Relaxed structures: β-Al0.25Ga1.75O3/β-Al1.25Ga0.75O3 on β-AlGaO3(−201)

Each layer is strained to the substrate's lattice, and an alloy is one ordered cell. In a superlattice, the layers' middles were held while the interfaces relaxed.

A superlattice of the two layers (Al18Ga30O72), relaxed in r2SCAN:
120
Lattice="14.4621 0 0 0 2.974 0 5.8257 0 27.8996" pbc="T T T"
Al 9.5 0 0.016
Al 2.331 1.487 0.031
Ga 12.145 1.487 0.029
Al 4.932 0 0.05
O 3.262 0 1.008
O 5.574 1.487 1.019
O 10.411 1.487 1.019
O 12.81 0 1.067
O 8.095 0 1.236
O 0.906 1.487 1.231
Ga 14.476 0 1.837
Ga 7.215 1.487 1.849
Ga 3.415 0 2.865
Ga 10.578 1.487 2.885
O 9.722 0 3.514
O 2.558 1.487 3.479
O 5.064 0 3.647
O 14.608 0 3.697
O 7.425 1.487 3.711
O 12.229 1.487 3.671
Al 8.322 0 4.727
Ga 12.862 0 4.719
Ga 1.098 1.487 4.74
Ga 5.688 1.487 4.703
O 6.666 0 5.719
O 8.94 1.487 5.711
O 1.736 0 5.78
O 13.824 1.487 5.759
O 11.421 0 5.989
O 4.239 1.487 5.965
Ga 3.372 0 6.583
Ga 10.544 1.487 6.59
Ga 6.794 0 7.575
Ga 13.957 1.487 7.617
O 13.099 0 8.243
O 5.933 1.487 8.192
O 3.522 0 8.433
O 8.443 0 8.364
O 10.797 1.487 8.445
O 15.612 1.487 8.395
Al 11.695 0 9.447
Ga 16.24 0 9.449
Ga 9.064 1.487 9.43
Ga 4.479 1.487 9.463
O 10.037 0 10.445
O 12.311 1.487 10.428
O 5.117 0 10.506
O 2.741 1.487 10.479
O 14.798 0 10.707
O 7.611 1.487 10.677
Ga 6.756 0 11.309
Ga 13.916 1.487 11.294
Ga 10.122 0 12.302
Ga 2.889 1.487 12.333
O 9.256 1.487 12.915
O 16.483 0 12.954
O 11.772 0 13.091
O 4.564 1.487 13.083
O 14.149 1.487 13.146
O 6.965 0 13.158
Ga 5.217 0 14.124
Al 15.05 0 14.132
Ga 12.396 1.487 14.149
Al 7.885 1.487 14.17
O 8.557 0 15.121
O 13.394 0 15.134
O 6.219 1.487 15.143
O 15.68 1.487 15.117
O 3.746 0 15.362
O 10.91 1.487 15.4
Al 10.117 0 15.938
Ga 17.309 1.487 15.934
Ga 13.531 0 16.989
Ga 6.297 1.487 17.001
O 12.629 1.487 17.549
O 5.392 0 17.577
O 10.271 0 17.736
O 15.165 0 17.803
O 7.957 1.487 17.769
O 17.478 1.487 17.793
Al 8.62 0 18.72
Al 3.959 0 18.756
Al 11.231 1.487 18.759
Al 15.799 1.487 18.773
O 11.925 0 19.712
O 16.748 0 19.724
O 4.614 1.487 19.726
O 9.562 1.487 19.703
O 7.184 0 19.912
O 14.335 1.487 19.961
Al 13.518 0 20.497
Ga 6.278 1.487 20.495
Ga 16.914 0 21.579
Ga 9.68 1.487 21.569
O 16.015 1.487 22.134
O 8.779 0 22.15
O 13.656 0 22.302
O 11.337 1.487 22.344
O 18.549 0 22.384
O 6.407 1.487 22.36
Al 7.349 0 23.335
Al 12.004 0 23.29
Al 14.613 1.487 23.336
Al 19.185 1.487 23.346
O 5.677 0 24.3
O 15.308 0 24.286
O 8.004 1.487 24.309
O 12.945 1.487 24.283
O 10.568 0 24.492
O 17.723 1.487 24.55
Al 16.895 0 25.073
Ga 9.669 1.487 25.092
Ga 5.89 0 26.153
Ga 13.047 1.487 26.153
O 12.155 0 26.737
O 19.459 1.487 26.718
O 16.974 0 26.878
O 7.521 0 26.964
O 9.819 1.487 26.959
O 14.679 1.487 26.961
